Relaxed crystal structures

BiIn2O5 (C2/c), relaxed in r2SCAN:
{"group": "C2/c", "cell": {"a": 10.972, "b": 5.712, "c": 7.717, "beta": 110.71}, "sites": [["Bi", "4a", 0, 0, 0], ["In", "8f", 0.1327, 0.4936, 0.2185], ["O", "4e", 0, 0.7931, 0.25], ["O", "8f", 0.0776, 0.3467, 0.4427], ["O", "8f", 0.189, 0.1581, 0.1582]]}

MnPt (P4/mmm), relaxed in revTPSS:
{"group": "P4/mmm", "cell": {"a": 2.773, "c": 3.676}, "sites": [["Mn", "1a", 0, 0, 0], ["Pt", "1d", 0.5, 0.5, 0.5]]}

ZnNi2O4 (I41/amd), relaxed in r2SCAN:
{"group": "I4_1/amd", "origin": 2, "cell": {"a": 5.603, "c": 8.759}, "sites": [["Zn", "4a", 0, 0.75, 0.125], ["Ni", "8d", 0, 0, 0.5], ["O", "16h", 0, 0.4753, 0.2627]]}
